Relaxed surfaces of AuIn4Tl2CsRb (I4mm)

Miller indices refer to the conventional cell with roughly a = 4.8 Å, c = 25.2 Å. A slab's termination, or an adsorbate's site, needn't be the most stable one. Unless it was free, the lattice is the bulk crystal's, which may come from another functional.

A (001) slab (1 Au, 1 Cs, 4 In, 1 Rb and 2 Tl atoms), relaxed in r2SCAN+rVV10 with the first 5 atoms held:
9
Lattice="4.7869 0 0 0 4.7869 0 0 0 25.9717" pbc="T T F"
In 2.393 0 11.319
In 0 2.393 11.319
Au 0 0 12.882
In 2.393 0 14.445
In 0 2.393 14.445
Rb 0 0 8.164
Tl 2.393 2.393 9.331
Tl 2.393 2.393 16.411
Cs 0 0 17.84

A (110) slab (4 Au, 4 Cs, 16 In, 4 Rb and 8 Tl atoms), relaxed in r2SCAN+rVV10 with the first 14 atoms held:
36
Lattice="6.7697 0 0 -3.3849 12.5545 0 0 0 29.9195" pbc="T T F"
Tl 0 3.527 13.267
Cs 3.385 4.894 13.267
Rb 0 7.857 13.267
Tl 3.385 9.008 13.267
Au 0 12.549 13.267
In 1.692 1.557 14.96
In 5.077 1.557 14.96
In -1.692 10.985 14.96
In 1.692 10.985 14.96
Tl 3.385 3.527 16.652
Cs 0 4.894 16.652
Rb 3.385 7.857 16.652
Tl 0 9.008 16.652
Au 3.385 12.549 16.652
In 5.343 0.821 8.237
Rb 3.317 9.627 8.376
In -0.63 12.325 9.194
Tl 3.415 2.928 9.344
Cs 0.023 4.628 9.369
Tl -0.054 9.269 9.744
Au 0.204 0.028 10.247
In 5.067 1.607 11.606
In 1.693 10.99 11.58
In 1.836 1.74 11.687
In -1.644 10.841 11.782
In 1.741 10.841 18.137
In 5.221 1.74 18.233
In 1.682 1.607 18.313
In -1.692 10.99 18.34
Au 3.589 0.028 19.672
Tl 3.331 9.269 20.175
Tl 0.03 2.928 20.575
Cs 3.408 4.628 20.55
In 2.755 12.325 20.725
Rb -0.068 9.627 21.543
In 1.958 0.821 21.683

A (101) slab (6 Au, 6 Cs, 24 In, 6 Rb and 12 Tl atoms), relaxed in r2SCAN+rVV10 with the first 20 atoms held:
54
Lattice="9.5738 0 0 -2.3935 12.7806 0 0 0 30.4867" pbc="T T F"
Rb 2.393 6.373 12.892
Rb 7.18 6.373 12.892
In 0 9.446 13.478
In 4.787 9.446 13.478
Au 2.393 10.982 13.771
Au 7.18 10.982 13.771
In 0 12.517 14.064
In 4.787 12.517 14.064
Cs 0 3.014 14.688
Cs 4.787 3.014 14.688
Tl 0 7.055 15.459
Tl 4.787 7.055 15.459
In 2.393 8.998 15.829
In 7.18 8.998 15.829
In 2.393 12.069 16.415
In 7.18 12.069 16.415
Tl 2.393 1.224 16.784
Tl 7.18 1.224 16.784
Rb 2.393 5.476 17.594
Rb 7.18 5.476 17.594
Rb 2.313 8.525 7.539
In 4.889 10.445 9.088
In 2.435 0.662 9.314
Cs -0.033 3.728 9.34
Cs 4.819 3.775 9.286
In -0.084 10.5 9.324
In 7.13 0.599 9.401
Au 2.402 11.845 9.384
Au 7.169 12.017 9.469
Tl 4.825 7.767 10.409
Tl -0.029 7.79 10.547
In 7.127 9.762 11.238
In 2.45 9.737 11.254
In 4.741 0.274 11.877
Tl 2.427 2.302 11.898
Tl 7.142 2.262 11.927
In 0.035 0.345 11.961
In -0.002 8.465 18.149
In 4.773 8.43 18.336
Au 7.136 10.05 18.436
Au 2.407 10.06 18.448
In -0.023 11.533 18.55
In 4.78 11.643 18.668
Cs 4.595 1.564 19.796
Cs 0.142 1.689 19.763
Tl 0.039 5.86 20.162
In 2.163 7.91 20.393
In 7.441 7.943 20.399
In 3.143 10.576 21.237
In 6.483 10.606 21.23
Tl 0.036 10.321 21.372
Tl 4.768 7.689 21.817
Tl 7.193 0.147 21.96
Rb 7.136 4.977 22.758

A (215) slab (6 Au, 6 Cs, 24 In, 6 Rb and 12 Tl atoms), relaxed in r2SCAN+rVV10 with the first 21 atoms held:
54
Lattice="10.7039 0 0 -5.3519 13.6477 0 0 0 28.0666" pbc="T T F"
Au 6.422 5.042 11.999
Cs 5.352 13.343 11.951
Rb 2.141 10.198 12.129
Tl 3.211 1.373 12.4
In 4.282 6.9 12.371
In 1.07 3.605 12.612
In 7.493 7.32 13.356
In 4.282 4.025 13.597
Tl 5.352 9.559 13.565
Cs 6.422 0.535 13.921
Au 2.141 5.882 13.969
Rb -2.141 11.038 14.098
In 0 7.74 14.34
Tl 9.633 2.212 14.369
In 7.493 4.444 14.581
In 3.211 8.16 15.325
Tl 1.07 10.398 15.534
In 0 4.864 15.566
Cs 2.141 1.375 15.89
Au -2.141 6.721 15.938
Rb 4.282 11.877 16.067
Rb -0.184 6.58 7.565
Tl 9.807 1.655 8.643
In 7.65 3.832 8.736
In 2.683 4.936 9.23
Cs -1.152 12.768 9.18
In 5.53 5.963 9.386
Tl 3.069 7.922 9.36
In 1.923 2.222 9.736
Rb 6.343 9.37 10.019
Au -0.102 4.263 10.169
Tl 7.177 0.943 10.29
In 4.983 3.086 10.452
In -2.167 6.215 10.543
In 1.074 6.58 11.443
Tl -1.051 8.845 11.384
In 8.566 3.204 11.77
In 6.402 8.57 16.2
In 3.071 5.087 16.459
Tl 5.421 3.123 16.625
Au 0.077 8.266 17.294
In 6.719 5.631 17.713
Au 4.411 7.185 17.691
Tl -3.561 11.119 17.853
In 2.586 9.428 18.11
Cs 8.709 2.05 18.182
In -1.043 5.744 18.455
In -2.352 8.445 18.574
Tl 1.346 3.826 18.768
In 1.798 6.779 18.995
Rb -0.103 11.544 19.103
Tl 4.309 11.556 19.594
In 5.535 8.824 19.665
Cs 4.648 4.974 20.76

A (316) slab (8 Au, 8 Cs, 32 In, 8 Rb and 16 Tl atoms), relaxed in r2SCAN+rVV10 with the first 27 atoms held:
72
Lattice="14.6596 0 0 6.2525 13.786 0 0 0 27.7679" pbc="T T F"
Tl 7.71 11.463 12.419
In 1.724 3.373 12.46
In 4.85 10.266 12.46
Rb 13.762 13.704 12.468
Au 13.873 2.019 12.641
In 11.362 0.665 12.821
In 14.488 7.558 12.821
Cs 5.754 4.039 12.884
Tl 11.622 6.364 12.86
Tl 5.365 7.54 13.842
In 17.165 6.343 13.884
Rb 11.418 9.781 13.892
In 20.291 13.236 13.884
Au 17.781 11.882 14.064
In 12.143 3.634 14.244
In 15.27 10.527 14.244
Cs 3.409 0.116 14.307
Tl 9.277 2.441 14.283
In 14.821 2.42 15.307
Tl 3.021 3.617 15.266
Rb 9.073 5.858 15.315
In 17.947 9.313 15.307
Au 15.436 7.959 15.488
In 12.925 6.604 15.668
Cs 7.317 9.979 15.731
Tl 13.185 12.304 15.707
In 16.051 13.497 15.668
Tl 13.776 2.416 7.052
Rb 15.429 11.067 7.717
Cs 6.175 2.079 7.862
In 2.043 1.766 8.353
Au 20.881 13.782 8.781
In 15.106 4.531 8.859
In 18.458 12.49 8.855
Cs 9.991 11.932 9.238
Rb 12.629 7.242 9.255
Tl 5.937 5.535 9.368
In 6.312 11.076 9.625
Tl 9.979 0.434 9.727
In 3.28 4.25 9.716
Au 18.414 9.878 9.946
In 12.897 1.821 10.031
In 16.084 8.377 10.037
Tl 3.85 1.48 10.888
Rb 9.882 3.829 10.864
In 4.127 7.276 10.972
Tl 13.906 10.197 11.117
Au 16.164 5.893 11.248
Cs 8.075 8.003 11.152
In 1.051 0.426 11.266
In 16.703 11.537 11.486
In 13.634 4.578 11.552
In 15.676 5.396 16.65
In 18.697 11.93 16.709
Au 13.226 4.117 16.867
In 10.745 2.756 16.972
In 13.69 9.679 17.043
Tl 6.738 13.453 16.953
Tl 10.881 8.44 17.308
Cs 4.719 6.506 17.511
Rb 7.346 1.684 17.633
In 16.539 9.101 17.977
Au 11.025 0.185 18.073
In 15.14 12.098 18.339
In 13.316 1.651 18.362
In 13.24 7.117 18.719
Tl 10.769 5.245 18.801
Cs 2.326 2.382 18.906
Tl 16.113 6.363 19.523
In 13.734 4.331 19.741
Tl 17.949 11.429 19.676
Rb 14.682 9.646 21.059

A (318) slab (8 Au, 8 Cs, 32 In, 8 Rb and 16 Tl atoms), relaxed in r2SCAN+rVV10 with the first 27 atoms held:
72
Lattice="14.6596 0 0 -4.6894 14.3929 0 0 0 26.864" pbc="T T F"
Rb 2.039 10.217 11.78
Cs -2.061 12.065 11.857
Tl 5.37 3.342 12.28
Au 9.965 1.655 12.455
In 10.913 4.352 12.452
In 6.672 6.154 12.458
In 8.568 11.548 12.452
In 4.328 13.351 12.458
Tl 9.865 14.359 12.626
Rb 2.821 5.695 13.144
Cs -1.28 7.543 13.22
Tl 1.462 13.213 13.644
In 7.454 1.633 13.821
In 9.35 7.026 13.816
In 5.109 8.829 13.821
Au 6.058 11.526 13.819
In 7.005 14.223 13.816
Tl 10.646 9.837 13.99
Rb 3.602 1.174 14.507
Cs -0.498 3.022 14.584
Tl 2.243 8.691 15.007
In 10.131 2.505 15.179
In 5.891 4.307 15.185
Au 6.839 7.004 15.182
In 7.787 9.701 15.179
In 3.546 11.504 15.185
Tl 11.428 5.315 15.353
Tl 8.636 2.393 7.728
In 9.835 8.219 8.098
Tl 10.974 11.095 8.225
In 11.895 3.32 8.344
In 9.322 5.217 8.436
Cs 0.878 6.891 8.4
In 6.726 12.34 8.394
Au 12.243 0.604 8.738
Cs 1.015 1.824 8.723
Rb 5.673 4.864 8.784
Tl 3.826 12.113 9.221
Tl -1.898 8.97 9.692
Au 8.375 10.488 9.792
In 9.748 0.545 9.883
In 11.763 6.15 9.867
In 7.354 7.924 9.879
In 9.317 13.16 9.862
Rb 6.118 0.362 10.223
Tl 4.497 7.832 10.721
Tl -0.787 4.331 10.931
In 8.272 3.389 10.975
In 5.856 10.633 11.141
Au 9.16 6.132 11.176
In 10.166 8.848 11.235
In 12.477 1.724 11.278
Cs 9.989 12.775 16.148
In 8.64 5.189 16.363
In 1.984 14.367 16.412
In 6.215 12.485 16.527
Au 7.64 2.578 16.589
Tl 3.259 4.36 16.662
In 4.445 7.235 16.666
Rb 0.1 11.318 16.667
Tl 12.124 0.969 17.094
Cs 10.48 8.408 17.52
Au 3.626 12.525 17.701
Rb 0.868 6.869 17.859
In 9.256 0.686 17.955
Tl 4.654 1.588 17.989
In 3.357 9.797 17.958
Tl 6.474 9.76 18.051
In 7.073 6.888 18.242
In 6.082 4.114 18.42
Rb 1.029 2.187 18.791
Cs 10.139 3.922 19.468

A (213) slab (5 Au, 5 Cs, 20 In, 5 Rb and 10 Tl atoms), relaxed in r2SCAN+rVV10 with the first 18 atoms held:
45
Lattice="10.7039 0 0 -1.0704 12.9587 0 0 0 26.4877" pbc="T T F"
In 6.422 3.377 11.301
Rb 4.282 6.673 11.563
Cs 7.493 9.809 11.866
In 6.422 0.348 12.076
In 9.633 3.642 12.338
Tl 0 11.398 12.564
Au 4.282 2.127 12.725
Tl 7.493 5.823 12.885
In 9.633 0.614 13.113
In 2.141 3.908 13.375
Rb 0 7.204 13.637
Cs 3.211 10.34 13.94
In 2.141 0.879 14.15
In 5.352 4.173 14.412
Tl 6.422 11.929 14.638
Au 0 2.658 14.799
Tl 3.211 6.354 14.959
In 5.352 1.144 15.187
In 7.665 2.26 8.142
Cs 1.149 10.537 8.184
Tl 5.233 4.105 8.391
Tl 6.813 12.202 8.649
In 4.918 0.935 8.781
Au 2.05 1.188 9.135
In -0.172 2.833 9.114
Rb 8.393 5.87 9.105
In 9.496 12.772 10.093
Tl 4.303 11.075 10.154
In 3.185 3.32 10.425
Tl 0.93 5.317 10.615
Au 8.517 1.622 10.803
In 2.174 12.92 11.311
In 8.694 4.498 15.495
Rb 6.666 7.646 15.982
In 8.594 1.414 16.138
Cs 9.611 10.886 16.3
Au 6.529 3.243 16.706
In 1.484 4.382 16.682
Tl 2.262 12.442 16.937
Tl -0.536 6.514 17.128
In 0.802 1.455 17.263
In 3.696 2.408 17.53
In 4.582 5.148 17.509
Rb 2.505 8.228 18.13
Cs 6.612 0.583 19.166

A (100) slab (5 Au, 5 Cs, 20 In, 5 Rb and 10 Tl atoms), relaxed in r2SCAN+rVV10:
45
Lattice="4.7869 0 0 0 25.1091 0 0 0 25.9538" pbc="T T F"
Cs 2.393 17.124 7.45
Rb 2.393 8.389 7.608
Tl 2.393 3.284 7.827
Tl 2.393 21.642 8.031
In 0 14.104 8.219
In 0 1.388 8.351
In 0 11.131 8.356
Au 2.393 12.616 8.45
In 0 23.576 8.389
Cs 0 4.846 10.284
Tl 0 8.926 10.446
Tl 0 16.263 10.359
Rb 0 20.316 10.429
In 2.393 1.583 10.579
In 2.393 23.519 10.607
In 2.393 10.97 10.715
In 2.393 14.262 10.683
Au 0 25.105 10.849
In 0 1.777 12.977
Tl 2.393 3.69 12.977
Rb 2.393 7.786 12.977
In 0 10.993 12.977
Au 2.393 12.643 12.977
In 0 14.272 12.977
Cs 2.393 17.475 12.977
Tl 2.393 21.414 12.977
In 0 23.334 12.977
Au 0 25.105 15.105
In 2.393 10.97 15.239
In 2.393 14.262 15.271
In 2.393 23.519 15.347
In 2.393 1.583 15.375
Tl 0 8.926 15.508
Rb 0 20.316 15.525
Tl 0 16.263 15.595
Cs 0 4.846 15.67
Au 2.393 12.616 17.504
In 0 1.388 17.603
In 0 11.131 17.597
In 0 23.576 17.565
In 0 14.104 17.735
Tl 2.393 21.642 17.923
Tl 2.393 3.284 18.127
Rb 2.393 8.389 18.345
Cs 2.393 17.124 18.504

A (101) slab (3 Au, 3 Cs, 12 In, 3 Rb and 6 Tl atoms), relaxed in r2SCAN+rVV10 with the first 9 atoms held:
27
Lattice="4.7869 0 0 -2.3935 12.7806 0 0 0 29.6759" pbc="T T F"
Rb 2.393 6.373 12.892
In 0 9.446 13.478
Au 2.393 10.982 13.771
In 0 12.517 14.064
Cs 0 3.014 14.688
Tl 0 7.055 15.459
In 2.393 8.998 15.829
In 2.393 12.069 16.415
Tl 2.393 1.224 16.784
Rb 2.393 8.285 7.601
In 0 10.506 9.124
Cs 0 3.738 9.335
In 2.394 0.646 9.375
Au 2.394 11.93 9.404
Tl 0 7.812 10.493
In 2.393 9.782 11.24
In 0 0.308 11.903
Tl 2.393 2.295 11.939
Rb 2.394 5.404 17.625
In 0 8.513 18.213
Au 2.393 10.081 18.366
In 0 11.602 18.852
Cs 0 1.92 19.85
Tl 0.001 6.116 20.303
In 2.393 8.023 20.424
In 2.394 10.874 21.058
Tl 0 12.459 22.001

A (211) slab (10 Au, 10 Cs, 40 In, 10 Rb and 20 Tl atoms), relaxed in r2SCAN+rVV10 with the first 32 atoms held:
90
Lattice="13.0028 0 0 -5.2868 20.7447 0 0 0 27.0452" pbc="T T F"
In 11.059 2.818 11.655
In 8.416 13.191 11.655
Cs 6.516 7.184 11.939
Cs 3.872 17.556 11.939
Tl 2.543 6.171 12.288
Tl -0.1 16.544 12.288
In 1.956 0.498 12.456
In -0.688 10.871 12.456
In 9.297 10.102 12.722
In 6.653 20.474 12.722
Tl 8.716 4.431 12.889
Tl 6.073 14.803 12.889
Rb 4.536 3.365 13.257
Rb 1.893 13.738 13.257
In 0.193 7.782 13.523
In -2.45 18.154 13.523
Au 0.005 2.211 13.655
Au -2.638 12.583 13.655
In 10.178 7.012 13.788
In 7.535 17.385 13.788
Cs 8.278 1.005 14.072
Cs 5.634 11.377 14.072
Tl 1.662 10.365 14.421
Tl -0.981 20.737 14.421
In 1.075 4.692 14.589
In -1.569 15.065 14.589
In 11.059 3.923 14.855
In 8.416 14.295 14.855
Tl 7.835 8.624 15.022
Tl 5.192 18.997 15.022
Rb 3.655 7.559 15.39
Rb 1.011 17.931 15.39
Rb 1.969 4.956 7.839
Tl 10.922 7.229 8.098
Cs 9.103 3.429 8.196
Rb -0.069 15.624 8.247
In 8.327 12.463 8.483
Tl 5.204 17.418 8.516
In -1.829 12.346 8.804
In -0.148 1.819 9.114
Cs 4.787 13.622 9.208
In -0.411 9.7 9.298
In -3.178 20.012 9.312
In 6.945 19.575 9.459
In 9.537 9.732 9.572
Au -3.433 14.756 9.694
Tl 3.074 2.051 9.786
Au -0.779 4.516 9.797
Tl 0.931 12.4 10.014
Tl 9.824 0.373 10.382
In 0.335 6.97 10.395
In -2.46 17.246 10.404
In 7.466 16.419 10.5
Tl 6.867 10.672 10.574
In 10.087 6.043 10.794
Rb 0.183 20.053 10.82
Rb 2.979 9.554 10.905
In -1.43 13.91 11.486
In 1.202 3.617 11.567
Au -1.774 8.459 11.588
Au -4.443 18.78 11.671
In 2.12 1.719 15.424
Au -0.835 6.37 15.645
In -0.602 12.262 15.606
Au -3.515 16.709 15.622
In 11.872 0.752 15.733
In 9.147 11.32 15.846
Cs 7.345 5.144 16.684
Cs 4.638 15.745 16.765
In -2.228 18.903 16.823
Tl 3.204 4.142 16.916
In 10.103 7.831 16.948
In 0.466 8.592 16.865
Tl 0.758 14.652 16.892
In 7.555 18.252 16.943
Au -1.647 10.225 17.007
Tl 6.861 12.831 17.22
Au -4.236 20.725 17.295
Tl 9.976 2.388 17.442
In -1.848 15.813 17.743
In 0.253 2.682 17.873
In 0.804 5.678 17.921
Rb 2.621 11.527 17.854
In 10.947 5.133 18.024
In 8.268 15.472 17.988
Rb 4.318 1.047 18.517
Tl 0.054 17.88 18.77
Tl 2.734 7.705 18.866
Cs -2.663 12.38 19.487
Cs 5.843 20.257 19.562

A (301) slab (7 Au, 7 Cs, 28 In, 7 Rb and 14 Tl atoms), relaxed in r2SCAN+rVV10 with the first 23 atoms held:
63
Lattice="4.7869 0 0 -2.3935 37.7396 0 0 0 27.3287" pbc="T T F"
Rb 0 20.37 11.774
In 2.393 23.492 11.973
Au 0 25.053 12.072
In 2.393 26.612 12.171
Cs 0 29.942 12.383
Tl 0 34.048 12.644
In 2.393 36.022 12.769
In 0 1.402 12.967
Tl 2.393 3.368 13.092
Rb 2.393 7.689 13.367
In 0 10.811 13.565
Au 2.393 12.372 13.664
In 0 13.931 13.763
Cs 2.393 17.261 13.975
Tl 2.393 21.367 14.236
In 0 23.341 14.361
In 0 26.46 14.56
Tl 2.393 28.427 14.685
Rb 2.393 32.747 14.959
In 0 35.87 15.158
Au 2.393 37.43 15.257
In 2.393 1.25 15.356
Cs 0 4.58 15.568
Tl 2.393 3.513 7.85
Rb 2.393 8.533 8.021
In 0 1.638 8.35
Cs 2.393 17.353 8.534
In 0 11.241 8.919
In 0 14.221 9.027
Au 2.393 12.726 9.133
Tl 2.393 21.762 9.323
In 0 23.725 9.585
Tl 2.393 28.683 9.679
Rb 2.393 33.486 9.742
In 0 26.762 9.868
In 2.393 1.624 10.444
Cs 0 4.89 10.548
In 0 36.292 10.499
Au 2.393 37.72 10.544
Tl 0 8.917 10.886
In 2.393 10.914 11.261
Tl 0 16.194 11.333
In 2.393 14.185 11.497
In 2.393 10.606 15.859
Tl 0 8.592 15.951
In 2.393 13.875 16.054
Tl 0 15.85 16.485
Rb 0 19.931 16.654
In 2.393 23.109 16.841
Au 0 24.751 16.796
In 2.393 26.179 16.843
In 2.393 35.703 17.48
Tl 0 33.768 17.56
In 0 0.998 17.732
Cs 0 29.225 17.69
Tl 2.393 2.964 18.064
In 0 10.587 18.249
Au 2.393 12.099 18.206
In 0 13.565 18.481
Rb 2.393 7.672 18.672
In 0 22.969 18.919
Tl 2.393 21.076 19.289
Cs 2.393 16.542 19.443
